Relaxed point defects in NaPr9Si6O24S2 (P3)

Each is one defect in a periodic cell, named by the atoms that it adds and removes. Nearby atoms may have rearranged, and its site needn't be the most stable one. Unless it was free, the lattice is the bulk crystal's, which may come from another functional.

Na in place of one O atom (Na3O47Pr18S4Si12, charge +2, atomic moments summing to 0.4 μB), loosely relaxed in r2SCAN:
84
Lattice="9.8649 0 0 4.9324 8.5432 0 0 0 13.9208" pbc="T T T"
Na 4.981 8.206 0.029
S 4.997 2.869 0.111
O 7.964 3.756 0.217
O 12.51 5.07 0.403
O 9.136 8.275 0.442
Si 9.112 2.678 0.592
O 10.241 3.627 1.316
O 8.757 1.433 1.554
O 1.841 0.106 1.716
Pr 6.253 0.788 1.708
Pr 2.593 2.811 1.667
Pr 6.177 5.006 1.653
Si 12.667 6.031 1.71
O 8.217 6.262 1.729
O 11.294 6.941 1.667
Si 8.206 7.921 1.746
O 4.182 6.842 1.766
O 12.423 5.047 3.011
O 9.108 8.296 3.069
Na 9.117 2.881 3.184
Pr 4.98 8.439 3.442
S 4.981 2.886 3.529
Pr 9.976 5.877 3.459
O 7.314 0.542 3.845
O 1.691 2.015 3.818
O 5.847 6.089 3.77
O 10.646 4.207 5.123
O 8.243 5.905 5.134
Si 6.682 6.37 5.15
O 9.386 1.86 5.177
Si 10.843 2.585 5.196
Pr 3.715 4.982 5.235
O 10.861 7.137 5.187
O 13.527 7.329 5.238
Si 12.131 8.161 5.19
Pr 3.616 0.749 5.266
O 6.588 7.992 5.3
Pr 7.157 2.809 5.488
O 5.885 5.508 6.277
O 7.008 0.642 6.437
O 1.914 2.133 6.428
Na 9.864 0.112 6.942
Pr 9.865 5.718 6.912
S 4.808 2.796 7.105
O 12.426 5.05 7.331
O 9.093 8.223 7.341
O 7.926 3.757 7.453
O 10.164 3.968 8.641
Pr 6.085 4.994 8.649
O 4.167 6.825 8.63
O 1.841 0.152 8.722
Pr 6.174 0.72 8.665
O 8.839 1.526 8.672
Pr 2.333 2.766 8.698
Si 8.751 3.129 8.726
Si 12.644 5.997 8.651
O 8.105 6.267 8.659
O 11.264 6.901 8.672
Si 8.177 7.91 8.667
O 12.5 5.033 9.972
O 9.128 8.249 9.967
O 8.008 3.732 10.063
Pr 4.898 8.463 10.3
Pr 9.863 5.739 10.396
S 4.789 2.776 10.468
O 7.352 0.615 10.817
O 11.021 2.039 10.751
O 5.813 5.999 10.797
Pr 7.135 2.806 12.081
O 10.712 4.314 12.143
O 8.225 6.08 12.136
Si 6.643 6.474 12.126
O 10.778 7.234 12.098
O 6.549 8.108 12.136
Si 12.1 8.183 12.139
Pr 3.738 0.602 12.211
Si 10.912 2.701 12.211
Pr 3.735 4.947 12.203
O 13.472 7.324 12.171
O 9.557 2.089 13.001
O 2.312 2.33 13.134
O 6.996 0.715 13.337
O 5.833 5.802 13.36
Pr 9.895 5.79 13.86

Na in place of one S atom (Na3O48Pr18S3Si12, charge +1), loosely relaxed in r2SCAN:
84
Lattice="9.8649 0 0 4.9324 8.5432 0 0 0 13.9208" pbc="T T T"
Na 4.932 8.541 0.06
O 7.974 3.721 0.375
O 12.489 5.068 0.359
O 9.109 8.293 0.369
O 10.205 3.91 1.629
O 8.149 6.285 1.633
O 11.234 6.886 1.649
O 1.833 0.146 1.711
O 8.821 1.507 1.721
Si 8.759 3.114 1.688
Si 12.648 6.032 1.684
O 4.144 6.887 1.714
Si 8.186 7.936 1.685
Pr 6.201 0.763 1.763
Pr 2.499 2.798 1.76
Pr 6.105 4.984 1.76
O 8.008 3.746 3.008
O 12.488 5.052 2.996
O 9.107 8.275 3.006
Pr 0.002 0.002 3.438
Pr 9.859 5.692 3.403
S 4.932 2.844 3.583
O 7.269 0.537 3.862
O 1.754 1.973 3.853
O 5.77 6.038 3.853
O 10.593 4.162 5.128
O 8.179 5.843 5.13
O 10.837 7.081 5.129
Pr 3.662 0.775 5.214
O 9.458 1.73 5.231
Si 10.854 2.553 5.181
Pr 7.356 2.777 5.217
Pr 3.779 4.982 5.214
Si 6.651 6.408 5.184
O 13.502 7.32 5.22
O 6.633 8.029 5.234
Si 12.092 8.12 5.184
O 6.983 0.622 6.414
O 1.992 2.188 6.405
O 5.836 5.718 6.406
Pr 9.865 5.693 6.86
Na 9.864 0.003 6.963
S 4.938 2.842 7.158
O 8.041 3.736 7.304
O 12.484 5.081 7.309
O 9.09 8.252 7.301
Pr 6.216 0.735 8.642
Pr 2.474 2.791 8.641
Si 8.806 3.126 8.61
O 10.244 3.929 8.61
Pr 6.12 5.007 8.642
Si 12.63 6.054 8.611
O 8.151 6.252 8.611
O 11.217 6.899 8.61
Si 8.177 7.898 8.607
O 1.818 0.081 8.678
O 8.894 1.527 8.683
O 4.105 6.931 8.68
O 8.04 3.77 9.922
O 12.453 5.073 9.926
O 9.118 8.237 9.92
Pr 9.869 5.693 10.334
Pr 4.939 8.542 10.394
S 4.936 2.844 10.748
O 7.334 0.575 10.763
O 1.754 1.912 10.751
O 5.719 6.063 10.757
Pr 3.621 0.509 12.085
Si 11.012 2.553 12.131
Pr 7.617 2.871 12.084
O 10.67 4.16 12.074
Pr 3.571 5.152 12.09
O 8.14 5.776 12.078
Si 6.576 6.281 12.135
O 10.792 7.162 12.072
Si 12.018 8.255 12.133
O 9.616 1.73 12.309
O 13.429 7.453 12.294
O 6.563 7.904 12.299
O 2.306 2.276 13.248
O 6.76 0.848 13.26
O 5.753 5.433 13.262
Na 4.936 2.838 13.471
Pr 9.872 5.694 13.851

Na in place of one S atom (Na3O48Pr18S3Si12, charge +3), loosely relaxed in r2SCAN:
84
Lattice="9.8649 0 0 4.9324 8.5432 0 0 0 13.9208" pbc="T T T"
Na 4.933 8.541 0.05
O 4.203 0.185 0.481
O 7.614 3.55 0.478
O 2.956 4.827 0.463
O 10.069 3.919 1.449
O 8.236 6.41 1.446
O 11.3 6.766 1.464
Pr 6.385 0.578 1.729
Pr 2.238 2.729 1.726
Si 8.633 3.116 1.693
Pr 6.187 5.245 1.726
Si 12.712 5.916 1.69
Si 8.253 8.055 1.694
O 1.837 0.139 1.786
O 8.826 1.516 1.784
O 4.141 6.876 1.778
S 4.935 2.854 2.865
O 8.054 3.845 3.045
O 12.379 5.04 3.037
O 9.171 8.193 3.048
Pr 9.866 5.696 3.384
Pr 4.934 8.541 3.511
O 7.269 0.522 3.873
O 1.754 1.985 3.872
O 5.782 6.035 3.87
O 10.588 4.167 5.124
O 8.187 5.846 5.125
O 10.842 7.071 5.126
Pr 3.653 0.738 5.197
O 9.453 1.738 5.244
Si 10.85 2.566 5.206
Pr 7.394 2.794 5.194
Pr 3.745 5.005 5.194
Si 6.666 6.407 5.207
O 13.505 7.318 5.249
Si 12.087 8.11 5.207
O 6.639 8.031 5.255
O 6.985 0.635 6.409
O 1.99 2.174 6.41
O 5.826 5.718 6.405
Pr 9.866 5.694 6.836
Na 0.003 0.004 7.001
S 4.933 2.843 6.973
O 8.035 3.707 7.281
O 12.507 5.094 7.286
O 9.068 8.269 7.281
Pr 6.221 0.73 8.614
Pr 2.46 2.79 8.615
Si 8.808 3.111 8.591
O 10.244 3.92 8.59
Pr 6.124 5.015 8.615
Si 12.636 6.066 8.592
O 8.142 6.252 8.591
O 11.22 6.908 8.589
Si 8.162 7.899 8.59
O 1.807 0.084 8.693
O 8.892 1.515 8.694
O 4.112 6.936 8.693
O 8.041 3.777 9.894
O 12.439 5.072 9.897
O 9.122 8.229 9.895
Pr 9.867 5.693 10.287
Pr 4.937 8.54 10.388
O 7.336 0.594 10.765
O 1.769 1.894 10.759
S 4.931 2.843 10.776
O 5.699 6.057 10.76
Pr 3.625 0.517 12.036
Pr 7.605 2.876 12.035
Pr 3.574 5.139 12.034
Si 11.061 2.572 12.133
O 10.787 4.199 12.072
O 8.118 5.647 12.08
Si 6.571 6.22 12.135
O 10.702 7.239 12.076
Si 11.974 8.291 12.133
O 9.647 1.797 12.372
O 13.352 7.45 12.356
O 6.603 7.832 12.37
O 6.695 0.914 13.241
O 2.384 2.29 13.236
O 5.731 5.331 13.237
Na 4.937 2.84 13.815
Pr 9.879 5.692 13.751

Na in place of one S atom (Na3O48Pr18S3Si12, charge -1), loosely relaxed in r2SCAN:
84
Lattice="9.8649 0 0 4.9324 8.5432 0 0 0 13.9208" pbc="T T T"
Na 4.927 8.526 0.064
O 12.304 5.18 0.328
O 9.09 8.248 0.331
O 7.944 3.694 0.376
O 10.181 3.917 1.62
O 8.138 6.295 1.649
O 1.801 0.111 1.69
O 8.813 1.504 1.729
Pr 2.575 2.896 1.729
Si 8.752 3.111 1.691
Si 12.587 6.052 1.701
O 4.055 6.947 1.734
O 11.176 6.923 1.692
Si 8.174 7.946 1.672
Pr 6.219 0.732 1.828
Pr 6.075 4.937 1.753
O 8.014 3.73 3.023
O 12.352 5.107 3.03
O 9.087 8.272 3.007
Pr 0.019 0.001 3.424
Pr 9.826 5.692 3.413
S 4.934 2.847 3.529
O 7.32 0.539 3.911
O 1.786 2.003 3.853
O 5.764 5.994 3.866
O 10.582 4.161 5.139
O 10.831 7.108 5.138
Pr 3.652 0.805 5.17
O 9.48 1.715 5.219
Si 10.862 2.557 5.176
Pr 7.326 2.726 5.199
Pr 3.796 4.957 5.179
O 8.164 5.823 5.157
Si 6.642 6.399 5.19
O 13.522 7.277 5.189
O 6.636 8.021 5.194
Si 12.125 8.093 5.21
O 1.997 2.205 6.409
O 5.818 5.777 6.445
O 7.106 0.547 6.487
Pr 9.87 5.696 6.841
Na 14.771 8.534 6.959
S 4.97 2.819 7.084
O 8.032 3.715 7.312
O 12.492 5.095 7.307
O 9.096 8.266 7.29
Pr 6.224 0.712 8.639
Pr 2.518 2.819 8.627
Si 8.822 3.126 8.61
O 10.255 3.934 8.6
Pr 6.136 4.987 8.628
Si 12.635 6.043 8.63
O 8.162 6.257 8.597
O 11.213 6.88 8.63
Si 8.178 7.904 8.59
O 1.809 0.064 8.666
O 8.913 1.531 8.702
O 4.08 6.962 8.695
O 8.067 3.774 9.927
O 12.467 5.059 9.943
O 9.114 8.241 9.909
Pr 9.875 5.698 10.335
Pr 4.94 8.529 10.38
O 1.75 1.928 10.727
S 4.972 2.834 10.71
O 5.745 6.067 10.737
O 7.351 0.571 10.772
Pr 3.643 0.525 12.069
Si 11.009 2.562 12.111
Pr 7.624 2.868 12.084
O 10.623 4.155 12.061
O 8.146 5.788 12.057
Si 6.592 6.313 12.113
O 10.77 7.198 12.059
Si 12.031 8.243 12.142
Pr 3.605 5.075 12.192
O 6.577 7.94 12.248
O 9.627 1.716 12.309
O 13.431 7.425 12.294
O 2.329 2.324 13.21
O 6.795 0.831 13.283
O 5.78 5.53 13.276
Na 5.024 2.68 13.591
Pr 9.846 5.731 13.87

Na in place of one S atom (Na3O48Pr18S3Si12, charge +2, atomic moments summing to 0.4 μB), relaxed in r2SCAN:
84
Lattice="9.8649 0 0 4.9324 8.5432 0 0 0 13.9208" pbc="T T T"
Na 4.934 8.54 0.076
O 7.83 3.65 0.414
O 12.595 4.988 0.39
O 9.12 8.444 0.403
O 10.163 3.897 1.558
O 8.16 6.325 1.564
O 11.265 6.865 1.583
O 1.837 0.168 1.736
O 8.799 1.499 1.746
Si 8.714 3.105 1.691
Si 12.674 5.999 1.686
O 4.163 6.867 1.733
Si 8.2 7.977 1.687
Pr 6.246 0.706 1.769
Pr 2.425 2.789 1.76
Pr 6.134 5.054 1.766
O 8.028 3.779 3.025
O 12.452 5.048 3.008
O 9.126 8.245 3.021
Pr 9.862 5.694 3.401
Pr 0.004 -0.001 3.467
S 4.934 2.846 3.458
O 1.736 1.982 3.846
O 5.785 6.05 3.849
O 7.275 0.516 3.857
O 10.585 4.165 5.122
O 8.185 5.849 5.124
O 10.84 7.073 5.124
Pr 3.657 0.761 5.216
O 9.456 1.73 5.245
Si 10.849 2.56 5.187
Pr 7.37 2.78 5.219
Pr 3.765 4.991 5.215
Si 6.66 6.413 5.19
O 13.507 7.319 5.239
Si 12.091 8.11 5.191
O 6.634 8.034 5.251
O 6.977 0.627 6.405
O 2.001 2.192 6.396
O 5.834 5.709 6.396
Pr 9.867 5.696 6.841
Na 9.864 0.004 6.983
S 4.937 2.841 7.126
O 8.034 3.727 7.299
O 12.496 5.081 7.304
O 9.084 8.263 7.297
Pr 6.226 0.728 8.633
Pr 2.459 2.787 8.63
Si 8.806 3.123 8.602
O 10.243 3.928 8.599
Pr 6.123 5.021 8.632
Si 12.63 6.057 8.604
O 8.148 6.254 8.599
O 11.217 6.902 8.597
Si 8.173 7.9 8.6
O 1.817 0.087 8.693
O 8.89 1.525 8.698
O 4.108 6.928 8.694
O 8.049 3.784 9.914
O 12.435 5.074 9.918
O 9.124 8.226 9.913
Pr 9.868 5.696 10.315
Pr 4.938 8.54 10.402
O 7.34 0.595 10.774
O 1.768 1.898 10.765
S 4.937 2.844 10.778
O 5.701 6.057 10.767
Pr 3.61 0.482 12.053
Si 11.051 2.563 12.144
Pr 7.65 2.878 12.052
O 10.714 4.175 12.082
Pr 3.553 5.171 12.056
O 8.131 5.72 12.089
Si 6.567 6.237 12.147
O 10.756 7.198 12.082
Si 11.99 8.288 12.145
O 13.389 7.472 12.344
O 9.651 1.752 12.359
O 6.565 7.856 12.351
O 6.697 0.906 13.249
O 2.381 2.299 13.238
O 5.737 5.343 13.245
Na 4.953 2.832 13.508
Pr 9.878 5.701 13.825

Na in place of one Pr atom (Na3O48Pr17S4Si12, charge -2), relaxed in r2SCAN:
84
Lattice="9.8649 0 0 4.9324 8.5432 0 0 0 13.9208" pbc="T T T"
Na 9.864 0 0.007
S 4.934 2.839 0.084
Pr 9.864 5.693 0.062
O 8.09 3.742 0.325
O 12.445 5.123 0.33
O 9.064 8.203 0.326
O 1.772 0.098 1.666
Pr 6.186 0.717 1.722
O 8.888 1.482 1.673
Pr 2.472 2.821 1.72
Si 8.784 3.095 1.681
O 10.222 3.872 1.729
Pr 6.146 4.993 1.721
Si 12.658 6.053 1.681
O 8.111 6.295 1.733
O 11.268 6.911 1.728
O 4.137 6.951 1.666
Si 8.154 7.929 1.681
O 7.822 3.587 2.9
O 12.718 4.975 2.901
O 9.058 8.525 2.898
Pr 4.934 8.54 3.392
Na 9.856 5.689 3.462
S 4.932 2.846 3.564
O 7.267 0.595 3.842
O 1.806 1.949 3.834
O 5.718 6.002 3.837
Pr 3.717 0.711 5.166
O 9.487 1.817 5.162
Si 10.929 2.569 5.161
Pr 7.386 2.855 5.165
O 10.829 4.189 5.169
Pr 3.694 4.965 5.164
O 8.08 5.613 5.168
Si 6.629 6.336 5.161
O 10.678 7.288 5.17
O 13.402 7.299 5.157
O 6.696 7.961 5.165
Si 12.034 8.178 5.162
O 7.078 0.675 6.418
O 1.986 2.075 6.412
O 5.74 5.783 6.411
Pr 9.863 5.694 6.752
Na 9.859 0.003 6.936
S 4.936 2.842 7.017
O 7.99 3.716 7.366
O 12.522 5.051 7.37
O 9.091 8.31 7.371
Pr 6.205 0.725 8.616
Pr 2.464 2.803 8.612
O 10.226 3.941 8.61
Pr 6.131 5.007 8.614
O 8.167 6.257 8.609
O 11.208 6.882 8.609
O 1.81 0.065 8.703
O 8.901 1.531 8.703
Si 8.791 3.134 8.666
Si 12.622 6.041 8.666
O 4.089 6.939 8.701
Si 8.184 7.903 8.667
O 8.036 3.745 9.994
O 12.469 5.081 9.994
O 9.093 8.248 9.996
S 4.931 2.845 10.443
Pr 9.866 5.694 10.394
Pr 4.933 8.541 10.377
O 7.247 0.507 10.77
O 1.737 2.009 10.761
O 5.805 6.026 10.763
Si 10.865 2.567 12.119
O 10.584 4.169 12.116
O 8.188 5.837 12.114
Si 6.659 6.389 12.118
O 10.827 7.076 12.117
Si 12.072 8.123 12.122
Pr 3.668 0.749 12.19
O 9.471 1.728 12.17
Pr 7.376 2.796 12.19
Pr 3.749 4.986 12.189
O 13.494 7.332 12.163
O 6.627 8.016 12.17
O 6.961 0.65 13.328
O 2.025 2.19 13.32
O 5.823 5.686 13.319

Pr in place of one O atom (Na2O47Pr19S4Si12, charge +1), loosely relaxed in r2SCAN:
84
Lattice="9.8649 0 0 4.9324 8.5432 0 0 0 13.9208" pbc="T T T"
S 4.951 2.858 0.014
O 12.389 5.269 0.186
O 8.04 3.79 0.421
O 9.15 8.302 0.382
Pr 2.487 2.805 1.638
Si 12.709 6.095 1.564
O 8.097 6.327 1.641
O 4.103 7.088 1.563
O 1.876 0.246 1.686
Pr 6.242 0.721 1.657
O 8.941 1.615 1.739
Si 8.844 3.214 1.727
O 10.278 4.03 1.71
Pr 6.113 4.982 1.682
Si 8.185 7.966 1.663
O 11.271 6.86 1.838
O 3.095 4.918 2.661
O 8.092 3.852 3.045
O 9.082 8.252 3.01
Pr 0.033 0.033 3.289
S 5.069 2.728 3.396
Pr 9.762 5.816 3.441
O 7.275 0.661 3.828
O 5.816 5.988 3.82
O 1.822 2.179 3.887
O 13.314 7.105 4.792
Pr 3.763 4.711 4.898
O 11.152 4.511 5.005
Si 12.085 8.144 5.046
Pr 3.653 0.789 5.134
Si 10.74 2.85 5.131
Pr 7.6 2.795 5.167
O 8.126 5.831 5.244
Si 6.592 6.389 5.196
O 10.654 7.39 5.172
O 6.552 8.034 5.232
O 1.838 2.225 6.43
O 5.703 5.811 6.429
O 7.498 0.411 6.465
Na 13.719 6.822 6.82
Pr 9.981 0.69 6.86
S 4.927 2.754 6.868
Pr 9.92 5.703 6.856
O 9.079 8.3 7.307
O 7.772 3.603 7.542
O 12.593 5.108 7.531
O 1.772 0.108 8.58
Pr 6.159 0.745 8.621
O 10.178 4.018 8.638
O 8.121 6.285 8.591
Si 8.158 7.929 8.602
Pr 2.52 2.918 8.683
Pr 6.127 4.966 8.66
O 11.148 6.896 8.7
O 8.972 1.612 8.829
Si 8.755 3.211 8.772
Si 12.538 6.05 8.886
O 13.836 7.014 8.903
O 9.02 8.34 9.933
O 8.044 3.832 10.104
O 12.356 5.063 10.147
S 4.939 2.882 10.377
Pr 9.763 5.748 10.428
Pr 0.017 0.022 10.487
O 1.712 2.047 10.74
O 7.195 0.612 10.778
O 5.828 6.07 10.793
Si 10.846 2.609 12.104
O 10.454 4.184 12.116
O 10.725 7.229 12.091
O 13.436 7.342 12.095
Si 12.046 8.18 12.099
Pr 3.679 0.783 12.165
O 9.48 1.73 12.216
Pr 7.404 2.83 12.23
Pr 3.813 5.005 12.186
O 8.174 5.906 12.175
Si 6.649 6.446 12.166
O 6.627 8.072 12.23
O 2.053 2.275 13.272
O 7.05 0.66 13.362
O 5.809 5.751 13.363
Na 9.797 0.078 13.893
Pr 9.892 5.758 13.863

Pr in place of one O atom (Na2O47Pr19S4Si12, charge +3), loosely relaxed in r2SCAN:
84
Lattice="9.8649 0 0 4.9324 8.5432 0 0 0 13.9208" pbc="T T T"
S 4.899 2.861 0.095
O 12.417 5.123 0.347
O 8.032 3.814 0.378
O 9.121 8.321 0.41
Pr 6.131 5.027 1.585
Si 12.618 6.119 1.63
O 8.149 6.323 1.644
O 4.093 7.002 1.605
O 1.836 0.212 1.678
Pr 6.178 0.8 1.683
O 8.825 1.58 1.69
Pr 2.427 2.857 1.668
Si 8.75 3.188 1.717
O 10.191 3.981 1.734
O 11.215 6.979 1.658
Si 8.174 7.967 1.699
O 7.916 3.776 3.005
O 12.485 5.166 2.96
O 9.042 8.307 3.063
Pr 9.855 0.033 3.211
Pr 9.9 5.812 3.389
S 4.813 2.906 3.515
O 5.899 6.285 3.557
O 7.247 0.718 3.885
O 1.64 1.987 3.872
Si 6.662 6.342 4.968
Si 10.612 2.664 5.105
O 10.738 4.306 5.104
Pr 3.608 5.017 5.12
O 8.226 5.914 5.085
Pr 3.51 0.81 5.184
Pr 7.193 2.996 5.186
O 10.883 7.225 5.183
O 13.568 7.475 5.181
Si 12.118 8.26 5.162
O 6.502 7.908 5.477
O 5.879 5.313 5.978
O 7.252 0.723 6.477
O 1.603 2.115 6.456
Pr 9.67 0.496 6.86
Pr 9.901 5.8 6.873
S 4.76 2.756 7.018
O 12.429 5.187 7.239
O 9.093 8.246 7.328
O 7.915 3.63 7.444
Na 6.152 6.854 7.464
O 4.119 7.118 8.426
O 1.787 0.146 8.587
Si 12.697 6.116 8.559
O 8.014 6.3 8.606
Pr 6.117 0.708 8.697
Pr 2.412 2.893 8.672
Si 8.808 3.217 8.742
O 10.19 4.088 8.668
O 11.258 6.91 8.701
Si 8.168 7.95 8.656
O 9.065 1.628 8.796
Pr 6.084 4.608 8.905
O 2.97 5.074 9.804
O 9.057 8.3 9.97
O 7.991 3.75 10.054
Pr 9.789 5.802 10.405
Pr 9.861 0.029 10.505
S 4.934 2.74 10.535
O 5.79 6.068 10.712
O 7.293 0.536 10.758
O 1.736 2.006 10.756
O 10.673 4.253 12.016
Si 10.873 2.632 12.093
O 8.161 5.89 12.103
Si 6.621 6.41 12.097
O 10.771 7.169 12.086
Si 12.064 8.156 12.114
O 9.471 1.815 12.185
Pr 3.713 4.979 12.185
O 13.459 7.321 12.16
O 6.579 8.03 12.215
Pr 3.629 0.761 12.254
Pr 7.341 2.79 12.274
O 6.989 0.666 13.343
O 2.013 2.267 13.313
O 5.786 5.654 13.256
Pr 9.861 5.741 13.847
Na 9.801 0.082 13.871

Pr in place of one O atom (Na2O47Pr19S4Si12, charge +5), loosely relaxed in r2SCAN:
84
Lattice="9.8649 0 0 4.9324 8.5432 0 0 0 13.9208" pbc="T T T"
S 4.949 2.869 0.096
O 12.499 5.05 0.388
O 9.114 8.217 0.429
O 7.887 3.683 0.456
Si 9.126 2.663 0.616
O 10.169 3.603 1.508
Pr 6.069 5.176 1.492
Pr 6.181 0.776 1.633
Si 12.702 6.053 1.645
O 11.333 6.962 1.635
O 8.789 1.449 1.652
Pr 2.631 2.853 1.662
O 4.198 6.891 1.656
O 6.757 8.527 1.736
O 8.271 6.204 1.826
Si 8.222 7.876 1.76
O 12.498 5.1 2.981
O 9.165 8.355 3.024
Pr 8.494 3.076 3.335
S 5.41 3.036 3.439
Pr 5.058 8.343 3.424
Pr 10.166 6.04 3.475
O 5.696 6.042 3.709
O 7.34 0.732 3.905
O 2.046 2.065 3.898
O 8.115 5.227 4.716
O 9.517 1.851 4.927
O 10.631 4.189 4.988
Si 6.728 6.11 4.975
Si 10.981 2.594 5.145
Pr 3.746 5.015 5.2
O 10.795 7.331 5.195
O 13.495 7.359 5.193
O 6.921 7.709 5.165
Si 12.153 8.274 5.221
Pr 3.686 0.725 5.273
Pr 6.943 2.85 5.895
O 5.955 5.347 6.193
O 1.835 2.077 6.474
O 7.073 0.65 6.552
Pr 9.859 5.697 6.94
Na 9.892 0.112 6.994
S 4.676 2.789 7.192
O 12.335 5.114 7.213
O 9.089 8.19 7.34
O 7.939 3.842 7.592
O 4.145 6.827 8.542
Si 12.622 5.991 8.578
O 1.814 0.135 8.715
O 8.87 1.574 8.707
O 10.174 4.016 8.682
Pr 6.042 5.059 8.694
O 8.1 6.262 8.66
O 11.228 6.872 8.678
Si 8.155 7.903 8.663
Pr 6.137 0.666 8.779
Pr 2.264 2.725 8.751
Si 8.772 3.164 8.841
O 12.548 4.992 9.875
O 9.09 8.255 9.976
O 8.066 3.769 10.183
Pr 14.737 8.461 10.288
Pr 9.838 5.764 10.414
S 4.807 2.785 10.487
O 5.804 6.081 10.735
O 1.176 2.017 10.804
O 7.341 0.656 10.855
Pr 7.109 2.836 12.118
Pr 3.673 4.96 12.108
Si 6.63 6.486 12.081
O 10.756 7.28 12.129
O 13.452 7.317 12.145
Pr 3.699 0.619 12.206
Si 10.919 2.719 12.238
O 10.767 4.337 12.158
O 8.19 6.023 12.178
O 6.539 8.109 12.154
Si 12.1 8.202 12.158
O 9.534 2.162 13.032
O 2.25 2.301 13.228
O 5.762 5.756 13.242
O 7.069 0.723 13.382
Pr 9.903 5.825 13.853
Na 4.961 8.258 13.88

Pr in place of one O atom (Na2O47Pr19S4Si12, charge -1), loosely relaxed in r2SCAN:
84
Lattice="9.8649 0 0 4.9324 8.5432 0 0 0 13.9208" pbc="T T T"
O 12.479 5.313 0.155
O 8.093 3.761 0.379
O 9.164 8.368 0.397
Pr 2.573 2.826 1.587
Si 12.754 6.129 1.551
O 8.11 6.33 1.584
O 13.916 7.231 1.609
Si 8.178 7.974 1.641
O 1.836 0.19 1.66
Pr 6.302 0.685 1.739
Si 8.835 3.211 1.734
O 10.297 3.98 1.726
Pr 6.096 4.983 1.676
O 8.872 1.614 1.804
O 11.276 6.818 1.831
O 3.26 4.957 2.614
O 8.032 3.909 2.985
O 9.051 8.236 3.02
Pr 9.908 0.078 3.373
S 5.028 2.731 3.375
Pr 9.742 5.86 3.412
O 1.808 2.033 3.688
O 5.851 6.069 3.76
O 7.325 0.613 3.941
O 11.221 4.502 4.692
Si 10.808 2.869 4.871
Pr 3.792 4.858 5.019
Si 6.662 6.38 5.144
O 13.445 7.217 5.127
Pr 3.59 0.861 5.161
Pr 7.467 2.947 5.173
O 8.175 5.774 5.203
O 10.714 7.317 5.225
Si 12.115 8.16 5.236
O 6.584 8.007 5.282
O 1.918 2.387 6.194
O 5.813 5.659 6.324
O 7.313 0.535 6.59
S 4.911 2.825 6.801
Pr 10.067 5.472 6.774
Pr 9.529 1.752 6.967
Na 4.928 7.542 6.953
O 12.445 5.091 7.333
O 3.916 0.037 7.431
O 7.666 3.381 7.71
O 8.456 6.088 8.414
Pr 2.529 2.848 8.558
O 11.199 6.95 8.638
O 6.551 7.679 8.636
Si 8.151 7.699 8.589
Pr 6.042 0.821 8.664
O 10.056 3.705 8.654
Pr 6.145 5.136 8.667
Si 12.547 6.021 8.691
O 4.082 6.773 8.791
Si 8.549 3.153 9.063
O 8.459 1.549 9.328
O 12.279 5.032 9.969
O 8.918 8.141 9.97
S 4.88 2.996 10.291
O 7.993 4.042 10.276
Pr 5.105 8.523 10.331
Pr 9.864 5.723 10.408
O 1.81 1.955 10.731
O 5.812 6.007 10.899
O 6.523 0.731 11.091
O 13.33 7.408 11.753
Pr 3.786 5.073 12.042
Pr 3.754 0.774 12.092
O 9.5 1.72 12.147
Si 10.903 2.543 12.067
O 10.586 4.141 12.079
Pr 7.369 2.746 12.233
O 8.188 5.91 12.232
Si 6.664 6.454 12.23
O 10.736 7.078 12.2
O 6.663 8.078 12.206
Si 11.952 8.156 12.163
O 2.069 2.21 13.276
O 5.751 5.869 13.437
O 7.226 0.477 13.522
Na 9.802 0.114 13.891
S 5.015 2.854 13.866
Pr 9.893 5.669 13.868

Pr in place of one O atom (Na2O47Pr19S4Si12, charge -3), loosely relaxed in r2SCAN:
84
Lattice="9.8649 0 0 4.9324 8.5432 0 0 0 13.9208" pbc="T T T"
S 4.797 2.94 0.064
O 12.457 5.063 0.414
O 8.988 8.301 0.399
Si 8.153 2.325 0.726
O 9.54 1.644 1.391
Pr 5.952 0.792 1.613
O 4.129 6.957 1.64
O 11.269 6.978 1.611
Pr 2.174 2.808 1.698
Pr 6.304 4.766 1.732
Si 12.653 6.082 1.686
O 8.147 6.259 1.665
Si 8.127 7.884 1.709
O 1.789 0.076 1.777
O 10.253 4.199 1.922
O 9.023 8.268 3.035
O 12.559 5.204 3.063
Pr 8.884 2.769 3.323
Pr 9.917 5.919 3.434
Pr 4.976 8.34 3.362
S 4.884 2.777 3.595
O 7.425 0.535 3.743
O 5.864 6.035 3.792
O 1.529 1.971 3.956
Si 12.172 8.201 5.136
O 10.658 4.182 5.207
Pr 3.77 4.956 5.178
O 8.315 6.304 5.238
Si 6.699 6.392 5.163
O 10.866 7.242 5.156
O 13.536 7.327 5.24
Pr 3.568 0.666 5.278
O 6.439 7.999 5.322
Si 10.806 2.556 5.394
O 9.314 1.913 5.51
Pr 7.05 2.913 5.862
O 6 5.43 6.278
O 7.034 0.616 6.427
O 1.842 2.013 6.583
Pr 9.961 5.805 6.93
Na 9.841 0.12 7.003
S 4.598 2.809 6.993
O 12.469 5.148 7.284
O 8.299 4.063 7.4
O 9.132 8.282 7.42
Pr 6.151 0.817 8.619
Si 12.704 6.068 8.622
O 4.205 6.922 8.595
O 9.009 1.625 8.683
Pr 2.449 2.804 8.743
Si 8.847 3.218 8.704
Pr 6.18 4.923 8.684
O 8.161 6.321 8.728
O 11.29 6.91 8.678
O 1.88 0.151 8.756
O 10.314 3.991 8.766
Si 8.226 7.947 8.753
O 12.65 5.076 9.924
O 8.071 3.815 10.023
O 9.165 8.309 10.053
S 4.899 2.882 10.425
Pr 9.887 5.69 10.415
Pr 4.965 8.536 10.366
O 7.357 0.335 10.61
O 1.811 1.946 10.828
O 5.812 6.044 10.81
O 9.422 1.749 11.997
Pr 7.221 2.632 12.033
O 11.228 6.627 12.031
Si 12.035 8.027 11.993
Si 10.84 2.516 12.114
O 10.676 4.12 12.08
O 8.277 6.065 12.101
Si 6.697 6.443 12.145
Pr 3.687 0.811 12.224
Pr 3.726 5.132 12.213
O 6.614 8.066 12.172
O 13.55 7.524 12.344
O 6.191 0.51 12.845
O 1.885 2.101 13.389
O 5.898 5.735 13.36
O 8.221 3.829 13.884
Pr 9.895 5.555 13.909
Na 5.117 8.435 13.912
